Relaxed structures from a DFT study of SiH2(NEt2)2 adsorbed on Si(100)-(2×1), with one Cl on each dimer atom

They can include metastable forms and reference structures, such as a clean host or a free molecule. Learned potentials proposed many of the starting structures, and made any amorphous part.

A slab (C8Cl16H54N2Si113), relaxed in r2SCAN+rVV10 with the first 64 atoms held:
193
Lattice="15.3747 0 0 0 15.3747 0 0 0 35" pbc="T T F"
H 1.139 0 5.004
H 2.705 0 5.004
H 4.983 0 5.004
H 6.548 0 5.004
H 8.826 0 5.004
H 10.392 0 5.004
H 12.67 0 5.004
H 14.236 0 5.004
H 1.137 3.844 5
H 2.707 3.844 5
H 4.981 3.844 5
H 6.55 3.844 5
H 8.824 3.844 5
H 10.394 3.844 5
H 12.668 3.844 5
H 14.238 3.844 5
H 1.139 7.687 5.004
H 2.705 7.687 5.004
H 4.983 7.687 5.004
H 6.548 7.687 5.004
H 8.826 7.687 5.004
H 10.392 7.687 5.004
H 12.67 7.687 5.004
H 14.236 7.687 5.004
H 1.137 11.531 5
H 2.707 11.531 5
H 4.981 11.531 5
H 6.55 11.531 5
H 8.824 11.531 5
H 10.394 11.531 5
H 12.668 11.531 5
H 14.238 11.531 5
Si 0 0 5.927
Si 3.844 0 5.927
Si 7.687 0 5.927
Si 11.531 0 5.927
Si 0 3.844 5.927
Si 3.844 3.844 5.927
Si 7.687 3.844 5.927
Si 11.531 3.844 5.927
Si 0 7.687 5.927
Si 3.844 7.687 5.927
Si 7.687 7.687 5.927
Si 11.531 7.687 5.927
Si 0 11.531 5.927
Si 3.844 11.531 5.927
Si 7.687 11.531 5.927
Si 11.531 11.531 5.927
Si 0 1.922 7.286
Si 3.844 1.922 7.286
Si 7.687 1.922 7.286
Si 11.531 1.922 7.286
Si 0 5.766 7.286
Si 3.844 5.766 7.286
Si 7.687 5.766 7.286
Si 11.531 5.766 7.286
Si 0 9.609 7.286
Si 3.844 9.609 7.286
Si 7.687 9.609 7.286
Si 11.531 9.609 7.286
Si 0 13.453 7.286
Si 3.844 13.453 7.286
Si 7.687 13.453 7.286
Si 11.531 13.453 7.286
Si 1.922 1.952 8.643
Si 5.766 1.952 8.643
Si 9.609 1.953 8.643
Si 13.453 1.952 8.644
Si 1.921 5.735 8.643
Si 5.765 5.735 8.643
Si 9.609 5.735 8.643
Si 13.453 5.735 8.644
Si 1.922 9.64 8.643
Si 5.766 9.64 8.644
Si 9.609 9.64 8.643
Si 13.452 9.64 8.644
Si 1.921 13.422 8.643
Si 5.766 13.422 8.644
Si 9.61 13.422 8.642
Si 13.453 13.422 8.644
Si 1.921 -0.001 9.922
Si 5.766 -0.001 9.923
Si 9.61 -0.001 9.922
Si 13.454 0 9.925
Si 1.92 7.688 9.922
Si 5.765 7.688 9.923
Si 9.609 7.687 9.923
Si 13.451 7.688 9.925
Si 1.921 3.844 10.077
Si 5.765 3.844 10.077
Si 9.61 3.844 10.077
Si 13.453 3.844 10.079
Si 1.921 11.531 10.078
Si 5.765 11.531 10.079
Si 9.61 11.531 10.078
Si 13.453 11.531 10.08
Si 0.001 0.001 11.248
Si 7.689 -0.001 11.243
Si 11.531 -0.001 11.246
Si -0.001 7.689 11.247
Si 3.842 7.688 11.244
Si 7.687 7.688 11.245
Si 11.529 7.686 11.249
Si 3.843 15.373 11.243
Si 0 3.842 11.475
Si 3.843 3.843 11.472
Si 7.688 3.844 11.473
Si 11.53 3.844 11.476
Si 0.001 11.531 11.478
Si 3.842 11.532 11.476
Si 7.688 11.532 11.475
Si 11.53 11.53 11.477
Si 0.003 1.829 12.731
Si 3.842 1.828 12.721
Si 7.688 1.829 12.721
Si 11.532 1.829 12.726
Si 3.842 5.857 12.722
Si 7.687 5.858 12.725
Si 11.529 5.857 12.731
Si 15.372 5.858 12.724
Si 0.001 9.516 12.731
Si 3.842 9.517 12.727
Si 7.689 9.517 12.726
Si 11.53 9.515 12.73
Si 0.001 13.546 12.729
Si 3.844 13.546 12.727
Si 7.687 13.546 12.727
Si 11.53 13.545 12.729
Si 1.926 1.212 13.945
Si 5.765 1.213 13.931
Si 9.609 1.21 13.935
Si 13.453 1.21 13.941
Si 1.92 6.473 13.936
Si 5.763 6.482 13.932
Si 9.605 6.475 13.945
Si 13.452 6.477 13.941
Si 1.923 8.891 13.944
Si 5.766 8.899 13.935
Si 9.608 8.895 13.944
Si 13.453 8.896 13.942
Si 1.923 14.166 13.942
Si 5.766 14.169 13.939
Si 9.608 14.167 13.941
Si 13.453 14.165 13.941
Cl 1.943 1.915 15.879
Cl 5.758 1.917 15.861
Cl 9.608 1.917 15.871
Cl 13.452 1.913 15.876
Cl 1.916 5.755 15.866
Cl 5.75 5.789 15.871
Cl 9.586 5.768 15.881
Cl 13.45 5.774 15.877
Cl 1.931 9.58 15.885
Cl 5.769 9.596 15.873
Cl 9.606 9.599 15.879
Cl 13.453 9.598 15.878
Cl 1.927 13.46 15.877
Cl 5.769 13.48 15.879
Cl 9.603 13.475 15.881
Cl 13.452 13.463 15.877
H 4.104 3.778 17.715
H 6.969 4.015 17.743
H 7.873 2.559 18.084
H 3.758 6.007 18.08
H 7.198 0.41 18.243
H 5.467 0.158 18.469
H 4.37 8.335 18.478
C 7.29 3.357 18.558
H 5.835 7.347 18.589
C 6.412 0.304 18.994
H 9.076 4.5 19.001
Si 4.597 3.575 19.105
C 4.006 6.304 19.101
C 4.871 7.558 19.058
N 6.11 2.777 19.189
C 8.177 4.148 19.514
H 3.05 6.545 19.588
H 6.627 14.779 19.576
N 4.657 5.169 19.74
H 3.685 2.648 19.84
C 6.334 1.527 19.903
H 7.639 5.014 19.902
H 5.058 7.96 20.055
H 8.496 3.536 20.36
H 7.255 1.606 20.493
H 5.521 1.387 20.62
C 5.053 5.348 21.132
H 5.789 6.158 21.213
H 5.577 4.44 21.445
H 3.396 6.564 21.852
H 3.147 4.822 22.017
C 3.891 5.619 22.082
H 4.247 5.675 23.113

A slab (C8Cl16H54N2Si113), relaxed in r2SCAN+rVV10 with the first 64 atoms held:
193
Lattice="15.3747 0 0 0 15.3747 0 0 0 35" pbc="T T F"
H 1.139 0 5.004
H 2.705 0 5.004
H 4.983 0 5.004
H 6.548 0 5.004
H 8.826 0 5.004
H 10.392 0 5.004
H 12.67 0 5.004
H 14.236 0 5.004
H 1.137 3.844 5
H 2.707 3.844 5
H 4.981 3.844 5
H 6.55 3.844 5
H 8.824 3.844 5
H 10.394 3.844 5
H 12.668 3.844 5
H 14.238 3.844 5
H 1.139 7.687 5.004
H 2.705 7.687 5.004
H 4.983 7.687 5.004
H 6.548 7.687 5.004
H 8.826 7.687 5.004
H 10.392 7.687 5.004
H 12.67 7.687 5.004
H 14.236 7.687 5.004
H 1.137 11.531 5
H 2.707 11.531 5
H 4.981 11.531 5
H 6.55 11.531 5
H 8.824 11.531 5
H 10.394 11.531 5
H 12.668 11.531 5
H 14.238 11.531 5
Si 0 0 5.927
Si 3.844 0 5.927
Si 7.687 0 5.927
Si 11.531 0 5.927
Si 0 3.844 5.927
Si 3.844 3.844 5.927
Si 7.687 3.844 5.927
Si 11.531 3.844 5.927
Si 0 7.687 5.927
Si 3.844 7.687 5.927
Si 7.687 7.687 5.927
Si 11.531 7.687 5.927
Si 0 11.531 5.927
Si 3.844 11.531 5.927
Si 7.687 11.531 5.927
Si 11.531 11.531 5.927
Si 0 1.922 7.286
Si 3.844 1.922 7.286
Si 7.687 1.922 7.286
Si 11.531 1.922 7.286
Si 0 5.766 7.286
Si 3.844 5.766 7.286
Si 7.687 5.766 7.286
Si 11.531 5.766 7.286
Si 0 9.609 7.286
Si 3.844 9.609 7.286
Si 7.687 9.609 7.286
Si 11.531 9.609 7.286
Si 0 13.453 7.286
Si 3.844 13.453 7.286
Si 7.687 13.453 7.286
Si 11.531 13.453 7.286
Si 1.922 1.953 8.643
Si 5.766 1.953 8.643
Si 9.61 1.954 8.643
Si 13.453 1.953 8.644
Si 1.922 5.736 8.643
Si 5.766 5.736 8.643
Si 9.609 5.736 8.644
Si 13.453 5.736 8.644
Si 1.922 9.64 8.644
Si 5.765 9.64 8.644
Si 9.609 9.639 8.643
Si 13.453 9.64 8.644
Si 1.921 13.421 8.642
Si 5.766 13.422 8.643
Si 9.609 13.422 8.643
Si 13.453 13.422 8.644
Si 1.92 -0.001 9.92
Si 5.766 0 9.921
Si 9.612 0.001 9.92
Si 13.454 0 9.924
Si 1.922 7.687 9.924
Si 5.765 7.688 9.925
Si 9.608 7.687 9.925
Si 13.452 7.688 9.925
Si 1.922 3.845 10.077
Si 5.766 3.845 10.078
Si 9.609 3.845 10.079
Si 13.452 3.845 10.078
Si 1.922 11.53 10.079
Si 5.765 11.531 10.079
Si 9.61 11.53 10.078
Si 13.454 11.532 10.08
Si 3.842 -0.001 11.239
Si 7.691 0.001 11.24
Si 11.532 0.002 11.245
Si 0 7.687 11.247
Si 3.844 7.687 11.247
Si 7.686 7.687 11.249
Si 11.53 7.688 11.248
Si 0.001 15.372 11.246
Si -0.001 3.846 11.474
Si 3.844 3.846 11.473
Si 7.688 3.844 11.476
Si 11.53 3.844 11.477
Si 0.001 11.532 11.478
Si 3.843 11.531 11.476
Si 7.688 11.53 11.475
Si 11.531 11.531 11.476
Si 3.845 1.828 12.717
Si 7.689 1.827 12.723
Si 11.529 1.83 12.729
Si 15.373 1.83 12.722
Si 0 5.859 12.729
Si 3.844 5.858 12.729
Si 7.686 5.858 12.73
Si 11.53 5.859 12.729
Si 0 9.517 12.728
Si 3.844 9.516 12.729
Si 7.686 9.516 12.73
Si 11.53 9.517 12.729
Si 0.004 13.547 12.733
Si 3.843 13.548 12.723
Si 7.691 13.547 12.719
Si 11.532 13.547 12.725
Si 1.922 1.218 13.93
Si 5.765 1.21 13.932
Si 9.607 1.211 13.944
Si 13.453 1.211 13.939
Si 1.923 6.478 13.944
Si 5.764 6.475 13.946
Si 9.608 6.478 13.944
Si 13.452 6.478 13.942
Si 1.922 8.898 13.942
Si 5.764 8.895 13.945
Si 9.607 8.898 13.943
Si 13.452 8.898 13.941
Si 1.928 14.175 13.944
Si 5.769 14.164 13.928
Si 9.611 14.167 13.937
Si 13.454 14.167 13.941
Cl 5.782 13.414 15.847
Cl 1.909 1.942 15.86
Cl 5.749 1.933 15.855
Cl 9.6 1.912 15.877
Cl 13.453 1.914 15.874
Cl 1.928 5.778 15.88
Cl 5.757 5.766 15.88
Cl 9.606 5.775 15.879
Cl 13.453 5.776 15.877
Cl 1.923 9.608 15.875
Cl 5.762 9.6 15.88
Cl 9.602 9.604 15.879
Cl 13.452 9.601 15.877
Cl 1.948 13.496 15.89
Cl 9.62 13.457 15.87
Cl 13.456 13.465 15.877
H 7.436 0.177 17.798
H 4.562 15.105 17.824
H 3.6 1.166 18.068
H 4.234 3.339 18.122
H 7.781 13.333 18.077
H 7.143 10.99 18.344
H 5.95 3.651 18.403
H 5.684 11.988 18.494
C 4.194 0.413 18.597
C 4.986 3.508 18.896
C 6.643 11.742 18.959
H 2.435 14.607 19.044
C 7.518 12.984 19.078
Si 6.886 0.328 19.172
N 5.337 1.056 19.238
H 4.726 4.433 19.417
H 8.466 12.71 19.564
C 3.306 15.013 19.564
N 6.87 14.091 19.765
C 5.059 2.336 19.872
H 6.44 11.289 19.931
H 7.736 1.27 19.959
H 3.861 14.186 20.009
H 2.943 0.279 20.371
H 4.116 2.266 20.43
H 5.84 2.535 20.61
H 5.766 13.027 21.21
C 6.482 13.857 21.151
H 5.936 14.742 21.494
H 8.176 12.665 21.824
H 8.375 14.406 22.049
C 7.654 13.586 22.088
H 7.305 13.483 23.117

A slab (C8Cl16H54N2Si113), relaxed in r2SCAN+rVV10 with the first 64 atoms held:
193
Lattice="15.3747 0 0 0 15.3747 0 0 0 35" pbc="T T F"
H 1.139 0 5.004
H 2.705 0 5.004
H 4.983 0 5.004
H 6.548 0 5.004
H 8.826 0 5.004
H 10.392 0 5.004
H 12.67 0 5.004
H 14.236 0 5.004
H 1.137 3.844 5
H 2.707 3.844 5
H 4.981 3.844 5
H 6.55 3.844 5
H 8.824 3.844 5
H 10.394 3.844 5
H 12.668 3.844 5
H 14.238 3.844 5
H 1.139 7.687 5.004
H 2.705 7.687 5.004
H 4.983 7.687 5.004
H 6.548 7.687 5.004
H 8.826 7.687 5.004
H 10.392 7.687 5.004
H 12.67 7.687 5.004
H 14.236 7.687 5.004
H 1.137 11.531 5
H 2.707 11.531 5
H 4.981 11.531 5
H 6.55 11.531 5
H 8.824 11.531 5
H 10.394 11.531 5
H 12.668 11.531 5
H 14.238 11.531 5
Si 0 0 5.927
Si 3.844 0 5.927
Si 7.687 0 5.927
Si 11.531 0 5.927
Si 0 3.844 5.927
Si 3.844 3.844 5.927
Si 7.687 3.844 5.927
Si 11.531 3.844 5.927
Si 0 7.687 5.927
Si 3.844 7.687 5.927
Si 7.687 7.687 5.927
Si 11.531 7.687 5.927
Si 0 11.531 5.927
Si 3.844 11.531 5.927
Si 7.687 11.531 5.927
Si 11.531 11.531 5.927
Si 0 1.922 7.286
Si 3.844 1.922 7.286
Si 7.687 1.922 7.286
Si 11.531 1.922 7.286
Si 0 5.766 7.286
Si 3.844 5.766 7.286
Si 7.687 5.766 7.286
Si 11.531 5.766 7.286
Si 0 9.609 7.286
Si 3.844 9.609 7.286
Si 7.687 9.609 7.286
Si 11.531 9.609 7.286
Si 0 13.453 7.286
Si 3.844 13.453 7.286
Si 7.687 13.453 7.286
Si 11.531 13.453 7.286
Si 1.922 1.953 8.643
Si 5.766 1.953 8.645
Si 9.609 1.953 8.643
Si 13.453 1.953 8.644
Si 1.923 5.735 8.642
Si 5.765 5.735 8.644
Si 9.609 5.735 8.642
Si 13.453 5.734 8.643
Si 1.922 9.64 8.643
Si 5.765 9.64 8.644
Si 9.609 9.64 8.643
Si 13.453 9.64 8.643
Si 1.922 13.423 8.642
Si 5.765 13.423 8.643
Si 9.609 13.423 8.643
Si 13.453 13.423 8.642
Si 1.923 0 9.923
Si 5.766 0 9.924
Si 9.609 0 9.924
Si 13.452 0 9.924
Si 1.923 7.687 9.922
Si 5.765 7.687 9.924
Si 9.609 7.687 9.922
Si 13.453 7.686 9.922
Si 1.923 3.844 10.077
Si 5.766 3.844 10.08
Si 9.608 3.844 10.078
Si 13.453 3.844 10.079
Si 1.922 11.532 10.077
Si 5.765 11.532 10.078
Si 9.609 11.533 10.077
Si 13.453 11.533 10.076
Si 0.001 0.001 11.245
Si 3.843 0 11.247
Si 7.688 0 11.247
Si 11.53 0 11.247
Si 0.001 7.686 11.243
Si 3.843 7.688 11.247
Si 7.687 7.686 11.245
Si 11.531 7.686 11.242
Si 0.002 3.844 11.473
Si 3.844 3.844 11.477
Si 7.688 3.845 11.477
Si 11.529 3.845 11.474
Si 0 11.533 11.473
Si 3.843 11.532 11.475
Si 7.687 11.533 11.473
Si 11.532 11.535 11.474
Si 0.002 1.831 12.725
Si 3.844 1.829 12.728
Si 7.687 1.83 12.727
Si 11.529 1.831 12.725
Si 0.001 5.858 12.726
Si 3.844 5.859 12.729
Si 7.689 5.86 12.73
Si 11.528 5.859 12.727
Si 0.002 9.517 12.72
Si 3.843 9.518 12.727
Si 7.686 9.518 12.72
Si 11.531 9.518 12.717
Si 0 13.547 12.726
Si 3.843 13.546 12.729
Si 7.689 13.546 12.728
Si 11.53 13.547 12.731
Si 1.921 1.209 13.941
Si 5.766 1.209 13.941
Si 9.609 1.212 13.941
Si 13.453 1.217 13.935
Si 1.921 6.48 13.941
Si 5.766 6.481 13.94
Si 9.61 6.489 13.942
Si 13.452 6.477 13.934
Si 1.92 8.899 13.939
Si 5.766 8.9 13.937
Si 9.61 8.907 13.932
Si 13.453 8.893 13.925
Si 1.92 14.165 13.941
Si 5.766 14.163 13.942
Si 9.608 14.166 13.946
Si 13.455 14.174 13.938
Cl 1.92 1.912 15.876
Cl 5.766 1.912 15.877
Cl 9.61 1.921 15.873
Cl 13.454 1.92 15.87
Cl 1.92 5.781 15.878
Cl 5.766 5.783 15.878
Cl 9.613 5.809 15.887
Cl 13.45 5.79 15.876
Cl 1.914 9.606 15.874
Cl 5.771 9.603 15.873
Cl 9.614 9.632 15.855
Cl 13.457 9.585 15.862
Cl 1.914 13.459 15.876
Cl 5.771 13.455 15.876
Cl 9.608 13.474 15.883
Cl 13.461 13.493 15.879
H 11.719 11.507 17.364
H 13.987 11.51 17.936
H 7.829 11.179 17.952
H 11.349 8.902 18.356
H 7.72 9.466 18.362
H 9.713 8.409 18.721
H 0.268 9.844 18.734
H 14.006 9.178 18.833
C 7.725 10.475 18.781
Si 11.308 11.609 18.786
C 14.094 11.335 19.01
H 10.56 12.874 19.045
C 10.558 8.99 19.111
C 14.676 9.942 19.233
N 10.18 10.395 19.221
H 6.756 10.643 19.258
H 14.804 12.092 19.367
N 12.795 11.53 19.635
C 8.862 10.657 19.781
H 8.845 11.683 20.158
H 11.293 7.326 20.291
H 14.827 9.734 20.294
C 11.048 8.383 20.421
H 8.695 10.007 20.649
H 11.941 8.905 20.768
C 12.805 11.729 21.079
H 14.23 13.37 21.146
H 12.54 13.875 21.076
H 10.287 8.455 21.201
H 11.799 11.518 21.459
C 13.223 13.135 21.496
H 13.462 10.989 21.555
H 13.217 13.236 22.584

A slab (C8Cl16H54N2Si113), relaxed in r2SCAN+rVV10 with the first 64 atoms held:
193
Lattice="15.3747 0 0 0 15.3747 0 0 0 35" pbc="T T F"
H 1.139 0 5.004
H 2.705 0 5.004
H 4.983 0 5.004
H 6.548 0 5.004
H 8.826 0 5.004
H 10.392 0 5.004
H 12.67 0 5.004
H 14.236 0 5.004
H 1.137 3.844 5
H 2.707 3.844 5
H 4.981 3.844 5
H 6.55 3.844 5
H 8.824 3.844 5
H 10.394 3.844 5
H 12.668 3.844 5
H 14.238 3.844 5
H 1.139 7.687 5.004
H 2.705 7.687 5.004
H 4.983 7.687 5.004
H 6.548 7.687 5.004
H 8.826 7.687 5.004
H 10.392 7.687 5.004
H 12.67 7.687 5.004
H 14.236 7.687 5.004
H 1.137 11.531 5
H 2.707 11.531 5
H 4.981 11.531 5
H 6.55 11.531 5
H 8.824 11.531 5
H 10.394 11.531 5
H 12.668 11.531 5
H 14.238 11.531 5
Si 0 0 5.927
Si 3.844 0 5.927
Si 7.687 0 5.927
Si 11.531 0 5.927
Si 0 3.844 5.927
Si 3.844 3.844 5.927
Si 7.687 3.844 5.927
Si 11.531 3.844 5.927
Si 0 7.687 5.927
Si 3.844 7.687 5.927
Si 7.687 7.687 5.927
Si 11.531 7.687 5.927
Si 0 11.531 5.927
Si 3.844 11.531 5.927
Si 7.687 11.531 5.927
Si 11.531 11.531 5.927
Si 0 1.922 7.286
Si 3.844 1.922 7.286
Si 7.687 1.922 7.286
Si 11.531 1.922 7.286
Si 0 5.766 7.286
Si 3.844 5.766 7.286
Si 7.687 5.766 7.286
Si 11.531 5.766 7.286
Si 0 9.609 7.286
Si 3.844 9.609 7.286
Si 7.687 9.609 7.286
Si 11.531 9.609 7.286
Si 0 13.453 7.286
Si 3.844 13.453 7.286
Si 7.687 13.453 7.286
Si 11.531 13.453 7.286
Si 1.922 1.952 8.645
Si 5.765 1.954 8.643
Si 9.609 1.953 8.642
Si 13.454 1.953 8.642
Si 1.922 5.735 8.644
Si 5.766 5.735 8.644
Si 9.609 5.736 8.643
Si 13.453 5.735 8.643
Si 1.922 9.64 8.644
Si 5.765 9.639 8.643
Si 9.609 9.64 8.642
Si 13.454 9.64 8.642
Si 1.922 13.422 8.644
Si 5.765 13.422 8.644
Si 9.609 13.422 8.642
Si 13.453 13.422 8.642
Si 1.922 -0.001 9.925
Si 5.764 0.001 9.922
Si 9.609 0.001 9.921
Si 13.456 0 9.921
Si 1.923 7.687 9.925
Si 5.766 7.687 9.925
Si 9.609 7.688 9.923
Si 13.454 7.688 9.923
Si 1.923 3.844 10.079
Si 5.766 3.844 10.08
Si 9.609 3.844 10.077
Si 13.453 3.844 10.078
Si 1.923 11.532 10.08
Si 5.764 11.53 10.077
Si 9.609 11.531 10.077
Si 13.455 11.53 10.076
Si 0 -0.001 11.248
Si 3.844 0 11.248
Si 7.686 0.002 11.242
Si 11.534 0.001 11.24
Si 0.001 7.687 11.246
Si 3.845 7.686 11.249
Si 7.688 7.688 11.247
Si 11.531 7.689 11.243
Si 0 3.845 11.476
Si 3.844 3.844 11.478
Si 7.689 3.844 11.477
Si 11.53 3.844 11.474
Si 0 11.532 11.477
Si 3.844 11.531 11.478
Si 7.685 11.529 11.472
Si 11.533 11.53 11.471
Si 0.001 1.83 12.726
Si 3.845 1.83 12.729
Si 7.689 1.828 12.727
Si 11.531 1.827 12.723
Si 0 5.859 12.729
Si 3.845 5.858 12.732
Si 7.689 5.859 12.728
Si 11.532 5.86 12.722
Si 0.001 9.517 12.727
Si 3.845 9.516 12.729
Si 7.687 9.517 12.728
Si 11.531 9.519 12.725
Si 3.845 13.546 12.731
Si 7.682 13.545 12.717
Si 11.535 13.546 12.717
Si 15.373 13.546 12.732
Si 1.922 1.211 13.942
Si 5.768 1.213 13.941
Si 9.612 1.197 13.936
Si 13.453 1.213 13.937
Si 1.922 6.478 13.944
Si 5.769 6.476 13.946
Si 9.613 6.481 13.936
Si 13.451 6.482 13.937
Si 1.922 8.897 13.942
Si 5.766 8.897 13.944
Si 9.611 8.9 13.94
Si 13.453 8.9 13.938
Si 1.922 14.166 13.943
Si 5.768 14.168 13.943
Si 9.608 14.152 13.921
Si 13.448 14.169 13.943
Cl 9.61 13.4 15.838
Cl 1.92 1.915 15.877
Cl 5.778 1.922 15.874
Cl 9.628 1.884 15.876
Cl 13.449 1.923 15.87
Cl 1.918 5.776 15.878
Cl 5.785 5.77 15.88
Cl 9.62 5.786 15.875
Cl 13.434 5.784 15.873
Cl 1.921 9.602 15.876
Cl 5.768 9.602 15.877
Cl 9.613 9.592 15.879
Cl 13.451 9.604 15.873
Cl 1.921 13.465 15.879
Cl 5.778 13.471 15.88
Cl 13.431 13.481 15.884
H 11.088 3.73 17.685
H 8.59 3.944 17.853
H 8.03 14.955 17.864
H 10.352 15.127 18.024
H 7.842 1.302 18.191
H 13.506 4.125 18.215
H 11.845 2.297 18.333
C 7.656 0.304 18.591
C 11.53 3.312 18.6
H 6.576 0.161 18.671
H 11.049 12.835 18.682
C 8.341 4.184 18.889
H 7.738 5.096 18.89
C 12.754 4.125 19.008
H 9.346 13.081 19.053
C 10.554 14.895 19.08
H 12.488 5.163 19.22
H 11.606 15.144 19.25
H 7.727 3.371 19.282
C 10.357 13.402 19.309
H 10.131 5.265 19.425
N 10.522 3.232 19.651
C 9.602 4.356 19.733
H 13.202 3.7 19.907
C 8.319 0.133 19.954
N 9.759 0.362 19.968
H 8.099 14.504 20.338
H 10.543 13.143 20.353
Si 10.428 1.809 20.61
H 7.868 0.831 20.666
H 9.315 4.511 20.778
H 11.83 1.435 20.935
H 9.595 2.188 21.779

The free adsorbate (C8H22N2Si), relaxed in r2SCAN+rVV10:
33
C8H22N2Si
Si -1.045 -0.673 -0.524
H -1.568 -0.519 -1.91
H -1.899 -1.616 0.255
C 2.571 -0.03 -0.185
C 1.627 -0.763 -1.132
N 0.503 -1.397 -0.453
C 0.778 -2.687 0.16
C 0.797 -3.848 -0.83
H 2.042 0.778 0.322
H 2.971 -0.704 0.574
H 3.415 0.397 -0.731
H 1.234 -0.05 -1.866
H 2.183 -1.512 -1.709
H 1.738 -2.64 0.691
H 0.017 -2.877 0.921
H 1.535 -3.689 -1.618
H -0.181 -3.959 -1.302
H 1.045 -4.785 -0.325
C -0.626 3.235 -0.763
C -1.601 2.072 -0.625
N -1.045 0.93 0.085
C -0.663 1.149 1.475
C -1.828 1.499 2.393
H 0.298 2.908 -1.245
H -0.368 3.668 0.205
H -1.069 4.029 -1.368
H -2.521 2.428 -0.14
H -1.895 1.728 -1.619
H -0.179 0.234 1.832
H 0.104 1.932 1.541
H -2.285 2.451 2.118
H -2.599 0.728 2.346
H -1.487 1.584 3.427
